Relaxed surfaces of CuBi2O6 (I4/m)

Miller indices refer to the conventional cell with roughly a = 11.0 Å, c = 9.6 Å. A slab's termination, or an adsorbate's site, needn't be the most stable one. Unless it was free, the lattice is the bulk crystal's, which may come from another functional.

A (310) slab (32 Bi, 16 Cu and 96 O atoms, net moment 2 μB), relaxed in r2SCAN with the first 54 atoms held:
144
Lattice="9.4637 0 0 -4.7319 17.5104 0 0 0 28.4683" pbc="T T F"
Bi -1.578 11.055 11.693
Bi 1.578 11.055 11.693
O -1.549 7.248 11.819
O 1.549 7.248 11.819
O 4.732 7.225 11.802
Cu 4.732 10.983 11.816
Bi -1.578 16.681 11.973
Bi 1.578 16.681 11.973
Cu 4.732 16.805 12.045
O 0 9.787 12.301
O 3.182 9.803 12.278
O 6.281 9.803 12.278
O 4.732 14.728 12.742
O -1.549 14.711 12.765
O 1.549 14.711 12.765
Cu 0 7.71 12.998
Bi 3.154 7.833 13.07
Bi 6.31 7.833 13.07
Cu 0 13.532 13.227
O -3.182 17.267 13.224
O 0 17.29 13.241
O 3.182 17.267 13.224
Bi -3.154 13.46 13.35
Bi 3.154 13.46 13.35
O -1.457 12.219 13.566
O 1.457 12.219 13.566
O 4.732 12.194 13.908
O 0 5.617 14.209
O 3.275 5.96 14.234
O 6.188 5.96 14.234
O -1.457 8.049 14.311
O 1.457 8.049 14.311
O 4.732 8.391 14.336
O 0 1.815 14.637
O 3.275 1.789 14.979
O 6.188 1.789 14.979
Bi 1.578 0.548 15.195
Bi 7.885 0.548 15.195
Cu 4.732 0.476 15.318
O 0 14.229 15.304
O -3.182 14.252 15.321
O 3.182 14.252 15.321
Bi -1.578 6.175 15.475
Bi 1.578 6.175 15.475
Cu 4.732 6.298 15.547
O -1.549 16.807 15.78
O 1.549 16.807 15.78
O 4.732 16.791 15.803
O 4.732 4.221 16.244
O 1.549 4.205 16.267
O 7.914 4.205 16.267
Cu 4.732 14.714 16.5
Bi -1.578 14.837 16.572
Bi 1.578 14.837 16.572
O 4.989 9.205 7.02
O -0.675 12.341 7.095
O -1.238 9.232 7.533
O 0.288 11.86 7.636
O 4.764 5.355 7.914
Bi 3.157 3.761 8.105
Bi 6.388 3.781 8.127
O -1.225 5.143 8.148
O 1.333 5.134 8.156
Bi 3.205 9.497 8.278
O 0.015 0.241 8.362
O 3.278 0.695 8.399
O 6.227 0.695 8.403
Bi 6.414 9.45 8.427
Cu 0.048 3.944 8.724
Cu -0.039 9.561 8.911
O 1.43 2.839 9.212
O 8.117 2.845 9.218
O 3.271 7.563 9.196
O 4.762 2.835 9.309
O 0.093 7.644 9.304
O 6.314 7.56 9.308
O 4.757 10.196 9.532
Bi 1.616 0.771 9.578
Bi 7.882 0.78 9.588
Cu 4.775 6.281 9.622
Cu 4.749 0.95 9.662
O -1.652 10.416 9.741
O 1.548 10.193 9.77
Bi -1.534 6.331 9.913
Bi 1.669 6.351 9.911
O 3.312 5.065 10.049
O 6.261 5.06 10.029
O 0.059 5.207 10.647
O 0.004 16.286 10.62
O -3.259 16.352 10.747
O 3.272 16.355 10.755
O 0.014 1.04 11.048
O 3.196 1.056 11.008
O 6.288 1.058 11.011
O -0.003 12.357 11.181
O -3.289 12.314 11.503
O 3.284 12.305 11.484
Cu 0.006 3.036 16.739
O 3.148 6.738 16.721
O 6.275 6.732 16.72
Bi 6.317 2.938 16.818
O -0.007 6.819 16.752
Bi 3.153 2.971 16.919
O 8.026 1.692 17.039
O 1.447 1.712 17.074
O 4.738 1.652 17.366
O -1.558 12.951 17.533
O 1.537 12.953 17.535
O 4.716 12.971 17.497
O -3.273 15.164 17.791
O 3.259 15.169 17.797
O 4.664 8.8 17.869
O -0.003 15.228 17.928
O -1.539 8.955 18.496
O 1.413 8.955 18.477
Bi 3.052 7.67 18.619
Bi 6.259 7.682 18.614
O 6.386 3.592 18.78
O 3.197 3.811 18.83
Cu -0.051 7.733 18.897
Cu -0.02 13.062 18.88
O 0 3.819 19.027
Bi -3.153 13.232 18.957
Bi 3.114 13.241 18.968
O 4.628 6.383 19.233
O -1.589 6.451 19.219
O -0.038 11.176 19.23
O 1.456 6.458 19.344
O 3.296 11.172 19.327
O 6.073 11.166 19.319
Cu 4.803 4.475 19.606
Cu 4.678 10.069 19.811
Bi 7.787 4.558 20.097
O -1.498 13.316 20.141
O 1.451 13.311 20.146
O 4.715 13.768 20.184
Bi 1.523 4.549 20.306
O 3.392 8.88 20.375
O 5.949 8.866 20.38
Bi -1.663 10.225 20.409
Bi 1.567 10.252 20.432
O -0.04 8.655 20.609
O 5.98 4.781 20.996
O -0.271 4.836 21.523

A (101) slab (32 Bi, 16 Cu and 96 O atoms, net moment 0.4 μB), relaxed in r2SCAN with the first 52 atoms held:
144
Lattice="9.1495 0 0 -4.2551 17.6323 0 0 0 28.8492" pbc="T T F"
Cu 3.009 7.004 12.088
Cu -3.693 15.82 12.088
Bi 6.309 7.171 12.343
Bi -0.393 15.987 12.343
O 8.692 1.503 13.109
O 0.011 4.751 13.07
O 1.99 10.319 13.109
O 2.458 13.568 13.07
O 3.131 5.398 13.257
O 1.482 7.432 13.309
O 5.579 14.214 13.257
O 3.929 16.248 13.309
Bi 6.964 0.351 13.414
Cu 7.554 3.612 13.426
O 6.231 5.358 13.429
Bi 0.262 9.167 13.414
Cu 0.852 12.428 13.426
O -0.472 14.174 13.429
O 4.737 7.706 13.627
O -1.965 16.522 13.627
O 6.039 2.342 13.654
O -1.495 8.032 13.742
O -0.664 11.159 13.654
O 0.953 16.848 13.742
Bi 1.386 5.636 14.425
Bi 3.834 14.452 14.425
Bi 4.677 5.929 14.743
Bi -2.026 14.746 14.743
O 7.558 3.533 15.425
O 0.855 12.349 15.425
O 6.727 0.406 15.513
O 1.326 3.859 15.541
O 0.024 9.223 15.513
O 3.773 12.675 15.541
O -0.168 6.207 15.739
Cu -1.491 7.953 15.742
O 2.28 15.023 15.739
Cu 0.956 16.769 15.742
Bi 5.801 2.398 15.753
Bi -0.901 11.214 15.753
O 4.581 4.133 15.859
O 2.932 6.167 15.911
O -2.121 12.949 15.859
O 5.379 14.983 15.911
O 4.073 1.246 16.058
O 6.052 6.814 16.098
O 6.52 10.062 16.058
O -0.65 15.63 16.098
Bi -0.246 4.394 16.824
Bi 2.201 13.211 16.824
Cu 3.054 4.561 17.079
Cu 5.501 13.377 17.079
Bi 6.073 10.283 7.292
Bi 0.578 9.77 7.525
Bi 8.223 0.131 7.567
O 5.027 12.176 7.612
O 3.585 15.712 7.673
O -1.178 10.755 8.003
O 2.524 4.278 8.265
O 3.432 7.504 8.263
O -3.263 16.763 8.365
Bi 1.673 6.244 8.492
O 6.474 8.265 8.51
O 0.127 8.088 8.672
Bi 5.022 14.645 8.668
O 2.504 1.794 8.764
Cu 1.257 3.105 8.796
O -0.015 17.178 8.823
O 6.701 0.6 8.864
O -0.123 1.831 8.945
O 0.049 4.571 8.89
O 3.1 13.372 8.947
O 1.77 10.638 8.957
O 4.886 10.237 9.073
Cu 4.013 11.815 9.081
Bi 4.708 8.211 9.677
Bi -1.877 17.582 9.678
Cu -1.288 8.473 9.895
Cu 5.449 0.089 10.046
O 1.608 6.165 10.606
O 3.513 11.749 10.847
O 4.256 14.921 10.765
Bi 8.632 1.696 11.001
O 1.059 3.092 11.024
Bi -0.044 4.9 10.987
O -1.353 6.537 10.98
O 4.66 6.586 11.046
O 3.105 8.69 11.008
Bi 1.868 10.418 11.006
Bi 2.466 13.78 10.972
O 1.164 15.391 11.007
O -2.009 15.625 10.966
O 6.357 8.82 11.068
O -3.527 17.624 11.096
O 4.038 0.18 11.253
O 6.8 0.507 11.324
O 0.056 9.29 11.284
O 7.508 3.496 11.434
O 0.903 12.328 11.414
O -1.448 8.139 17.744
O 0.987 16.887 17.715
O 5.823 2.275 17.904
O -0.651 11.055 17.863
O 2.183 11.396 17.925
O 1.404 4.877 18.108
O 0.663 13.785 18.122
Bi 4.038 1.07 18.179
O 7.374 5.232 18.184
Bi 6.059 6.826 18.156
O 5.018 8.664 18.212
Bi 6.641 9.96 18.176
O 5.514 11.725 18.244
O 3.828 13.618 18.166
Bi -0.546 15.469 18.176
O -1.722 17.236 18.202
O -0.67 2.948 18.261
O 2.943 2.873 18.262
O 4.329 5.664 18.415
O -2.337 14.278 18.445
Cu 6.831 3.553 19.016
Cu 0.799 11.297 19.114
Bi 3.79 11.873 19.565
Bi 1.423 3.296 19.705
O 4.064 0.699 20.249
O 5.99 7.11 20.291
O 6.327 9.866 20.303
O -0.194 10.395 20.289
O 1.863 12.035 20.346
O -0.742 15.575 20.304
O 5.76 4.052 20.444
Bi 4.336 5.524 20.515
Cu 4.887 8.617 20.488
Bi -2.665 14.321 20.495
O 0.08 6.957 20.613
O 3.749 10.045 20.58
Cu -1.607 17.184 20.59
O 2.002 1.189 20.851
O 2.659 4.497 20.943
O -0.247 5.846 20.945
O 4.845 13.12 20.895
O 3.624 7.415 21.043
O -3.068 16.215 21.152
O -1.439 12.896 21.255
Bi -1.527 10.875 21.701

A (123) slab (32 Bi, 16 Cu and 96 O atoms, net moment 0.6 μB), relaxed in r2SCAN with the first 52 atoms held:
144
Lattice="9.1495 0 0 2.4472 23.8392 0 0 0 25.3251" pbc="T T F"
O 7.016 15.171 10.659
Bi 4.981 8.911 11.083
Bi 5.796 16.858 11.082
Cu 4.043 0.968 11.157
O 3.93 10.847 11.25
O 2.905 3.075 11.492
Cu 1.885 6.543 11.519
Bi 2.693 14.631 11.5
O 4.87 18.828 11.454
Bi 3.508 22.577 11.498
Bi 7.735 6.307 11.712
Cu 8.543 14.395 11.693
O 7.524 17.864 11.72
Bi 9.367 22.201 11.713
O 5.558 2.11 11.758
O 6.499 10.091 11.962
Bi 4.632 4.081 12.13
Bi 5.447 12.027 12.128
Cu 6.385 19.97 12.055
O 3.413 5.767 12.553
O 10.172 13.64 12.551
O 4.257 13.721 12.6
O 5.062 21.636 12.579
O 7.214 13.008 12.747
O 7.992 20.949 12.738
O 6.389 5.064 12.785
O 9.307 5.41 12.774
O 11.112 21.621 12.755
O 1.121 0.094 13.099
O 4.039 0.44 13.087
O 1.763 7.722 13.117
O 4.884 8.395 13.134
O 5.661 16.335 13.126
O 7.813 7.708 13.293
O 8.618 15.622 13.272
O 2.704 15.703 13.321
O 9.463 23.576 13.319
Bi 5.796 1.423 13.742
Bi 7.428 17.316 13.744
Cu 6.49 9.373 13.817
O 6.377 19.252 13.911
O 4.87 3.394 14.115
Bi 3.508 7.143 14.159
O 5.352 11.48 14.152
Cu 4.332 14.948 14.179
Bi 5.141 23.036 14.161
O 7.524 2.429 14.381
Bi 9.367 6.766 14.374
O 8.005 10.515 14.419
Bi 10.182 14.713 14.372
Cu 10.99 22.8 14.354
O 8.946 18.496 14.622
O 6.227 7.058 6.828
O 3.236 10.94 6.866
O 2.783 16.091 7.467
O 3.842 4.34 7.58
O 8.18 14.037 7.638
O 6.91 6.458 7.692
O 3.331 11.872 7.682
O 4.536 5.48 7.836
O 6.903 20.243 7.842
O 2.913 17.287 7.925
O 9.472 22.573 7.895
O 6.039 22.787 7.945
O 2.866 23.321 7.934
O 5.291 14.727 7.983
O 1.542 7.874 8.074
Bi 3.555 7.918 8.305
Cu 4.44 16.261 8.328
O 1.542 2.32 8.354
Bi 2.209 0.324 8.553
Bi 9.538 6.208 8.726
Bi 10.12 13.756 8.765
Bi 7.762 21.818 8.836
Cu 10.928 22.151 8.933
Cu 6.001 5.383 8.999
O 5.723 17.4 9.025
O 4.501 9.815 9.062
Bi 6.795 13.872 9.072
Bi 5.115 19.717 9.097
O 3.965 1.584 9.306
Bi 2.978 3.466 9.404
Cu 3.709 11.443 9.526
O 1.973 5.308 9.842
O 3.373 21.423 9.757
O 7.598 5.193 9.939
O 9.681 21.067 9.888
O 5.661 12.431 10.023
O 2.713 12.996 10.036
O 4.875 4.418 10.098
O 8.607 13.184 10.149
O 10.38 15.315 10.181
O 6.489 20.675 10.323
O 3.375 7.744 10.437
O 4.047 15.852 10.492
O 2.381 0.078 10.601
O 9.413 7.161 10.618
O 6.281 7.405 10.557
O 7.837 23.101 10.582
O 10.882 23.411 10.759
Cu 6.412 4.519 14.738
Bi 7.066 12.537 14.769
Bi 7.925 20.422 14.776
O 1.952 5.923 15.235
O 5.117 6.2 15.235
O 5.898 14.226 15.25
O 6.688 22.042 15.186
O 8.89 13.325 15.323
O 9.672 21.503 15.324
O 8.039 5.514 15.37
O 3.592 22.159 15.362
O 2.447 14.074 15.713
O 5.521 0.972 15.787
O 6.486 8.771 15.811
O 4.237 16.138 15.805
O 10.142 16.311 15.759
O 7.37 16.88 15.847
O 8.611 0.128 15.902
O 2.849 0.45 15.926
O 9.485 8.165 16.001
O 3.274 8.051 16.078
Bi 7.48 1.851 16.45
Bi 8.258 9.849 16.354
Cu 9.195 17.891 16.406
O 6.54 3.84 16.551
O 6.964 11.688 16.717
Cu 1.914 6.973 16.835
O 8.208 19.821 16.832
Cu 6.891 23.618 16.77
Bi 6.252 15.491 16.931
Bi 5.359 7.387 16.977
Bi 2.583 15.798 17.032
Bi 3.859 23.264 17.191
Bi 8.281 5.004 17.389
Bi 9.516 21.4 17.429
Cu 8.399 12.635 17.538
O 8.967 3.071 17.55
O 9.355 11.066 17.614
O 10.478 18.005 17.619
O 8.352 23.051 17.697
O 7.866 14.301 17.768
O 0.851 5.993 17.922
O 5.78 22.738 17.866
O 6.926 6.336 18.069

A (110) slab (16 Bi, 8 Cu and 48 O atoms), relaxed in r2SCAN:
72
Lattice="9.1495 0 0 -4.2551 8.0998 0 0 0 29.2562" pbc="T T F"
O 4.879 2.581 7.127
O -2.193 5.375 7.267
O -0.884 7.541 7.267
Bi 4.688 0.778 8.214
Bi 6.386 3.588 8.214
Cu -0.813 6.02 8.263
O 6.569 1.559 8.983
O -0.873 4.319 9.097
O 0.665 6.864 9.097
O 2.013 4.312 9.497
O 0.376 1.488 9.755
O 3.583 1.552 9.817
O 5.186 4.206 9.817
O -2.3 6.919 9.847
O 3.752 7.075 9.755
Bi 0.403 3.451 10.544
Bi 2.027 6.138 10.544
Cu 7.85 0.785 10.574
Cu 3.678 3.306 10.794
Bi 2.025 0.607 10.94
Bi 5.298 6.025 10.94
O -1.239 2.549 11.524
O 2.062 8.012 11.524
O 2.053 2.573 11.704
O 3.571 5.086 11.704
O 0.478 5.24 11.659
O -3.827 7.841 11.989
O 4.998 2.509 12.315
O -2.469 5.219 12.328
O -0.874 7.859 12.328
Bi 5.14 0.579 13.177
Bi 6.772 3.28 13.177
Cu -0.861 6.049 13.177
O 6.882 1.37 14.039
O -0.846 4.336 14.189
O 0.663 6.832 14.189
O 4.231 1.268 15.067
O 5.739 3.765 15.067
O -1.988 6.73 15.217
Cu 5.755 2.051 16.078
Bi -1.878 4.82 16.079
Bi -0.246 7.521 16.079
O 5.768 0.242 16.927
O 7.363 2.882 16.927
O -0.104 5.592 16.941
O 8.721 0.259 17.266
O 4.416 2.861 17.597
O 1.323 3.014 17.552
O 2.841 5.527 17.552
O 2.832 0.088 17.732
O 6.133 5.552 17.732
Bi -0.405 2.075 18.316
Bi 2.869 7.493 18.316
Cu 1.216 4.794 18.461
Bi 2.866 1.962 18.712
Bi 4.49 4.65 18.712
Cu -2.956 7.315 18.682
O 7.194 1.182 19.408
O -0.293 3.894 19.438
O 1.311 6.548 19.438
O 1.142 1.025 19.5
O 4.518 6.612 19.5
O 2.881 3.788 19.759
O 4.228 1.237 20.16
O 5.766 3.781 20.16
O -1.675 6.541 20.273
Cu 5.707 2.08 20.993
Bi -1.492 4.512 21.041
Bi 0.206 7.322 21.041
O 5.778 0.559 21.989
O 7.087 2.725 21.989
O 0.015 5.519 22.128

A (114) slab (40 Bi, 20 Cu and 120 O atoms), relaxed in r2SCAN with the first 68 atoms held:
180
Lattice="15.6618 0 0 -7.8309 16.361 0 0 0 26.11" pbc="T T F"
O 4.867 14.157 10.927
O 5.523 3.248 11.053
O -3.036 8.781 11.106
O 0.563 3.594 11.157
O -4.867 14.985 11.177
O 10.839 3.918 11.255
O 2.304 9.482 11.317
O 7.398 9.386 11.386
Cu 3.977 4.734 11.502
Bi -1.446 10.137 11.485
Bi 9.277 10.527 11.603
Bi 3.712 15.92 11.587
O 4.795 0.389 11.807
O -2.647 5.588 11.76
O 5.527 11.166 11.826
O -0.433 1.048 11.909
O 0.433 11.208 11.936
O 10.135 1.09 12.019
O -4.795 11.867 12.038
O 2.647 6.667 12.085
Bi 6.385 1.728 12.242
Cu 11.685 7.521 12.344
Bi 4.119 12.696 12.258
Bi 1.446 2.118 12.36
O 13.358 2.773 12.528
O 8.264 2.869 12.46
O 4.823 8.337 12.59
O 3.036 3.474 12.74
O -0.563 8.661 12.688
O -2.964 13.631 12.668
O 10.139 9.007 12.792
O 2.964 14.459 12.918
Bi 11.95 4.287 13.015
Cu 6.375 9.817 13.037
Cu 1.456 9.934 13.073
Bi -4.119 15.465 13.095
O 4.867 5.292 13.192
O -2.308 10.745 13.317
O 10.795 6.121 13.442
O 8.394 11.09 13.422
O 4.795 16.277 13.37
O 3.008 11.414 13.52
O 2.304 0.617 13.582
O 7.398 0.522 13.65
Bi 14.215 1.273 13.75
Cu -3.854 12.23 13.766
Bi 9.277 1.662 13.868
Bi 3.712 7.056 13.852
O 5.184 13.085 14.024
O 5.527 2.301 14.091
O -3.036 7.885 14.072
O 0.433 2.343 14.201
O 7.398 8.544 14.174
O 10.867 3.002 14.303
O 2.304 8.586 14.284
O -5.184 14.163 14.35
Bi 4.119 3.831 14.523
Bi -1.446 9.224 14.507
Bi 9.277 9.614 14.625
Cu 3.854 15.017 14.608
O 0.433 10.365 14.724
O 5.527 10.269 14.793
O 12.698 4.766 14.933
O -3.008 15.834 14.855
O -4.795 10.97 15.004
O 7.268 16.157 14.953
O 10.139 0.142 15.057
O 2.964 5.595 15.183
O 3.643 14.57 6.763
O 3.994 7.253 7.136
O 9.533 11.977 7.086
O -2.006 12.091 7.149
O -2.515 10.925 7.338
Bi 10.453 2.847 7.439
O 3.505 13.579 7.492
O 12.324 1.931 7.563
Bi -4.522 14.316 7.722
Bi -1.556 4.598 7.807
O 5.139 4.272 7.881
Cu 3.096 8.611 7.931
O 10.987 4.694 8.22
O 0.418 4.712 8.299
O 2.238 10.141 8.271
O 7.603 10.69 8.264
Bi 3.902 5.71 8.517
Bi 13.359 0.469 8.581
Cu -1.072 11.297 8.557
O -5.345 15.924 8.603
Cu 8.94 11.804 8.742
O -2.449 6.319 8.761
O 4.595 1.198 8.902
O 5.335 12.348 8.932
O 9.455 2.174 9.047
Bi 6.058 2.593 9.037
O 0.326 12.296 8.988
O -0.66 1.799 9.127
Bi 1.367 2.982 9.143
O -5.223 12.848 9.142
O 2.543 7.409 9.234
O -2.981 14.277 9.185
Bi -4.042 8.557 9.285
Cu 4.17 13.77 9.285
O 4.841 9.239 9.51
O 3.367 15.467 9.499
O 13.431 3.748 9.643
O -0.491 9.889 9.57
O 10.141 9.906 9.84
O 2.987 4.376 9.863
Bi 6.279 10.777 9.871
Bi 11.923 5.203 9.988
Bi 1.537 10.969 10.013
Cu 3.602 0.149 10.062
O 4.833 6.212 10.344
O -2.423 11.599 10.278
O 8.211 11.925 10.414
O 12.824 1.001 10.544
O 7.438 1.342 10.502
O 10.876 6.992 10.497
O 2.299 1.433 10.628
O 2.908 12.422 10.559
Bi -3.767 13.141 10.731
Cu 9.123 2.362 10.813
Cu 14.265 2.417 10.808
Bi 3.766 8.035 10.846
Cu 1.396 0.974 15.302
Cu 6.539 1.029 15.297
Bi 4.065 11.716 15.264
Bi 11.598 6.611 15.379
O 13.363 1.958 15.482
O 8.224 2.048 15.608
O 2.838 2.389 15.566
O 4.923 7.329 15.55
O -3.045 12.76 15.613
O -0.38 7.827 15.696
O 10.254 8.152 15.832
O 2.998 13.54 15.766
Cu 12.06 3.241 16.048
Bi 6.294 8.783 16.097
Bi -4.092 14.548 16.122
Bi 1.552 8.975 16.239
O 4.844 15.375 16.247
O -2.311 9.845 16.27
O 8.322 9.863 16.54
O -5.6 16.004 16.467
O 4.463 4.284 16.611
O 2.99 10.512 16.6
Cu 3.661 5.982 16.825
Bi -3.789 11.195 16.825
O 10.81 5.476 16.926
O 5.289 12.343 16.877
Bi 14.295 0.408 16.966
O 0.66 1.592 16.983
O -2.608 6.903 16.969
Bi 9.604 0.797 17.073
O 6.206 1.217 17.062
O 7.506 7.455 17.121
O 11.067 2.193 17.208
O 2.495 7.404 17.178
O -5.382 13.433 17.349
Cu -1.11 7.948 17.368
Bi 2.303 2.921 17.529
O 13.175 3.827 17.507
Cu 8.903 8.454 17.553
Bi 3.929 14.042 17.593
O 0.228 9.062 17.846
O 5.593 9.609 17.839
O 7.413 15.039 17.811
O -3.157 15.058 17.891
Cu 4.734 11.14 18.179
O 2.691 15.479 18.228
Bi -6.275 15.153 18.303
Bi 12.353 5.436 18.389
O 3.338 1.459 18.547
O 4.324 6.172 18.618
Bi 5.208 0.544 18.671
O 10.351 8.823 18.77
O 9.834 7.661 18.963
O -1.703 7.777 19.024
O 3.835 12.498 18.974
O 4.189 5.179 19.346

A (332) slab (40 Bi, 20 Cu and 120 O atoms), relaxed in r2SCAN with the first 60 atoms held:
180
Lattice="15.6618 0 0 0 16.2123 0 0 0 25.8242" pbc="T T F"
Bi 14.215 0.05 11.211
O 10.867 3.666 11.289
Bi 11.95 5.484 11.265
O 13.015 7.293 11.276
O 13.353 1.969 11.421
O 10.795 9.049 11.445
O 15.229 14.415 11.376
O 10.135 14.531 11.394
Bi 11.543 11.025 11.513
O 12.654 12.823 11.505
Bi 9.277 0.247 11.567
O 8.394 2.143 11.737
O 7.268 12.987 11.801
O 3.008 2.307 12.034
Bi 4.119 4.105 12.026
Bi 6.385 14.883 11.971
O 5.527 0.598 12.145
O 4.867 6.081 12.094
O 2.308 13.161 12.117
O 0.433 0.715 12.163
O 4.795 11.464 12.249
O 2.647 7.837 12.263
Bi 3.712 9.646 12.273
Bi 1.446 15.08 12.328
O 10.867 0.952 12.786
Cu 11.808 2.719 12.78
O 15.229 11.865 12.783
O 10.795 6.499 12.852
O 10.135 11.818 12.891
Cu 14.206 13.57 12.858
O 13.358 15.381 12.934
O 12.698 4.488 12.972
Cu 11.685 8.268 13.044
O 12.626 10.035 13.038
Cu 9.287 13.629 12.966
O 8.264 15.334 13.042
Bi 6.385 12.119 13.496
Bi 4.119 1.341 13.551
O 5.184 3.15 13.562
O 3.036 15.735 13.575
O 2.964 4.906 13.73
O 7.398 10.272 13.661
O 2.304 10.388 13.679
O 5.523 14.038 13.707
Bi 3.712 6.882 13.798
O 4.823 8.68 13.79
Bi 1.446 12.316 13.853
O 0.563 14.212 14.023
O 15.098 8.843 14.087
Bi 14.215 10.74 14.257
O 10.839 14.376 14.319
Bi 11.95 16.174 14.312
O 12.698 1.937 14.38
O 10.139 9.018 14.403
O 13.358 12.667 14.431
O 8.264 12.784 14.449
O 10.478 3.694 14.548
O 12.626 7.321 14.535
Bi 11.543 5.502 14.559
Bi 9.277 10.937 14.614
Bi 6.9 7.274 7.414
O 1.636 9.993 7.442
O 2.796 10.512 7.534
Bi 4.463 12.791 7.524
O 2.324 5.177 7.583
Bi 1.7 7.181 7.647
Bi 3.82 2.012 7.675
O 5.176 3.699 7.749
O 7.935 5.22 7.663
O 5.737 9.106 7.687
O 2.923 16.199 7.725
O 5.369 14.523 8.075
O 11.107 9.458 8.207
O 15.17 4.111 8.258
O 12.442 12.695 8.334
O 13.509 7.417 8.372
O 12.572 1.983 8.542
O 8.663 7.53 8.48
Cu 11.787 11.063 8.514
O 10.167 4.228 8.589
Cu 9.36 5.872 8.641
Cu 14.369 5.847 8.705
O 10.675 15.226 8.661
Cu 11.635 0.494 8.962
O 5.728 6.374 9.006
O 3.168 7.796 8.993
Bi 4.361 9.634 9.046
O 7.44 2.422 9.141
O 2.312 2.522 9.129
Bi 6.489 4.425 9.071
O 3.063 13.35 9.051
O 0.522 6.413 9.207
O 5.117 11.623 9.154
O 4.891 1.009 9.309
Bi 1.45 4.422 9.291
Bi 3.868 15.361 9.286
O 15.304 1.004 9.612
Bi 14.121 2.802 9.601
Bi 12.08 8.243 9.583
O 10.817 6.494 9.718
O 10.132 1.22 9.847
O 12.902 15.511 9.798
O 13.348 4.736 9.947
O 12.855 10.271 9.916
O 10.48 11.893 9.884
Bi 11.56 13.796 9.864
Bi 9.245 3.169 10.056
O 8.039 4.838 10.431
O 3.024 5.149 10.516
Cu 4.081 6.865 10.476
O 3.002 10.658 10.548
O 7.387 16.037 10.493
Cu 6.399 1.574 10.56
O 2.317 16.015 10.633
Cu 1.396 1.594 10.662
O 0.392 3.323 10.745
O 5.519 3.358 10.69
Cu 3.849 12.444 10.715
O 4.947 8.654 10.794
O 4.679 14.253 10.922
O 3.152 12.946 14.903
O 2.885 2.332 15.03
O 2.311 7.629 15.134
O 7.439 7.663 15.08
Cu 3.981 14.756 15.11
Cu 6.436 9.393 15.162
O 5.514 11.183 15.191
O 4.83 0.329 15.276
Cu 3.749 4.122 15.348
O 4.807 5.838 15.308
Cu 1.432 9.412 15.265
O 0.443 11.162 15.331
O 15.453 6.149 15.393
Bi 14.248 7.818 15.768
O 10.637 0.716 15.908
O 10.144 6.251 15.877
O 13.013 15.306 15.94
O 13.36 9.767 15.977
O 10.591 11.688 16.026
Bi 11.933 13.403 15.961
O 12.675 4.493 16.107
Bi 11.413 2.744 16.241
Bi 9.372 8.184 16.223
O 8.188 9.982 16.212
Bi 6.381 6.565 16.533
O 2.94 9.977 16.515
Bi 3.963 11.837 16.538
O 7.31 4.574 16.616
O 5.518 8.464 16.695
O 0.391 8.564 16.683
O 2.716 15.575 16.67
Bi 3.471 1.353 16.779
O 4.663 3.191 16.831
O 2.102 4.612 16.819
Bi 1.342 6.561 16.753
O 4.769 13.849 16.773
Cu 11.858 10.492 16.863
Cu 9.124 5.14 17.119
Cu 14.132 5.115 17.183
O 13.325 6.759 17.236
O 12.818 11.973 17.164
O 14.828 3.457 17.343
O 10.92 9.004 17.283
Cu 11.706 16.136 17.31
O 9.983 3.57 17.452
O 11.051 14.504 17.49
O 12.386 1.529 17.618
O 8.323 6.876 17.566
O 2.463 12.675 17.75
O 2.092 1.881 18.135
O 2.655 7.287 18.075
Bi 4.01 8.974 18.149
O 4.909 11 18.098
Bi 6.132 3.806 18.177
O 5.509 5.809 18.242
O 15.557 5.766 18.162
O 5.034 0.477 18.297
Bi 3.37 14.407 18.3
O 6.196 0.992 18.384
Bi 0.929 3.712 18.41
